Relaxed surfaces of NbGa3 (I4/mmm)

Miller indices refer to the conventional cell with roughly a = 3.8 Å, c = 8.7 Å. A slab's termination, or an adsorbate's site, needn't be the most stable one. Unless it was free, the lattice is the bulk crystal's, which may come from another functional.

A (112) slab with O added as an adsorbate (12 Ga, 4 Nb and 1 O atoms), relaxed in RPBE with the first 8 atoms held:
17
Lattice="5.2041 0 0 0 5.4533 0 0 0 21.7473" pbc="T T F"
Ga 0.043 2.727 5.795
Ga 2.596 1.305 6.117
Ga 2.596 4.149 6.117
Nb 5.14 0 6.283
Ga 1.129 1.379 8.437
Nb 3.762 2.727 8.399
Ga 1.129 4.074 8.437
Ga 3.682 0 8.503
Ga 4.936 1.361 10.773
Ga 2.368 2.727 10.77
Ga 4.936 4.092 10.773
Nb 2.343 0 10.886
Ga 3.525 1.408 13.151
Ga 3.525 4.045 13.151
Ga 0.616 0 13.278
Nb 1.014 2.727 13.412
O 1.004 2.727 15.144

A (112) slab with O added as an adsorbate (12 Ga, 4 Nb and 1 O atoms), relaxed in RPBE with the first 8 atoms held:
17
Lattice="5.2041 0 0 0 5.4533 0 0 0 21.7473" pbc="T T F"
Ga 0.043 2.727 5.795
Ga 2.596 1.305 6.117
Ga 2.596 4.149 6.117
Nb 5.14 0 6.283
Ga 1.129 1.379 8.437
Nb 3.762 2.727 8.399
Ga 1.129 4.074 8.437
Ga 3.682 0 8.503
Ga 4.996 4.095 10.726
Ga 4.956 1.341 10.824
Ga 2.428 2.71 10.783
Nb 2.333 5.439 10.863
Ga 3.718 4.299 12.998
Ga 3.614 1.59 13.248
Nb 1.07 2.988 13.206
Ga 0.985 0.312 13.541
O 1.284 4.101 14.666

A (112) slab with O added as an adsorbate (12 Ga, 4 Nb and 1 O atoms), relaxed in RPBE with the first 8 atoms held:
17
Lattice="5.2041 0 0 0 5.4533 0 0 0 21.7473" pbc="T T F"
Ga 0.043 2.727 5.795
Ga 2.596 1.305 6.117
Ga 2.596 4.149 6.117
Nb 5.14 0 6.283
Ga 1.129 1.379 8.437
Nb 3.762 2.727 8.399
Ga 1.129 4.074 8.437
Ga 3.682 0 8.503
Ga 2.412 2.728 10.724
Ga 4.978 1.351 10.771
Ga 4.935 4.105 10.8
Nb 2.356 0.011 10.876
Nb 0.912 2.826 13
Ga 3.524 1.514 13.084
Ga 3.347 4.152 13.258
Ga 0.958 0.264 13.485
O 5.181 4.169 14.188

A (112) slab (12 Ga and 4 Nb atoms), relaxed in RPBE with the first 8 atoms held:
16
Lattice="5.2041 0 0 0 5.4533 0 0 0 21.7473" pbc="T T F"
Ga 0.043 2.727 5.795
Ga 2.596 1.305 6.117
Ga 2.596 4.149 6.117
Nb 5.14 0 6.283
Ga 1.129 1.379 8.437
Nb 3.762 2.727 8.399
Ga 1.129 4.074 8.437
Ga 3.682 0 8.503
Ga 2.442 2.727 10.749
Nb 2.359 0 10.843
Ga 4.993 1.348 10.809
Ga 4.993 4.105 10.809
Nb 0.982 2.727 12.971
Ga 3.531 1.42 13.13
Ga 3.531 4.033 13.13
Ga 0.895 0 13.456

A (112) slab with CO added as an adsorbate (1 C, 12 Ga, 4 Nb and 1 O atoms), relaxed in RPBE with the first 8 atoms held:
18
Lattice="5.2041 0 0 0 5.4533 0 0 0 21.7473" pbc="T T F"
Ga 0.043 2.727 5.795
Ga 2.596 1.305 6.117
Ga 2.596 4.149 6.117
Nb 5.14 0 6.283
Ga 1.129 1.379 8.437
Nb 3.762 2.727 8.399
Ga 1.129 4.074 8.437
Ga 3.682 0 8.503
Ga 2.426 2.727 10.742
Ga 4.986 1.344 10.786
Ga 4.987 4.111 10.786
Nb 2.364 0.001 10.878
Nb 0.995 2.727 13.03
Ga 3.547 1.43 13.109
Ga 3.547 4.025 13.109
Ga 0.789 0.001 13.437
C 1.302 2.726 15.116
O 1.452 2.725 16.271
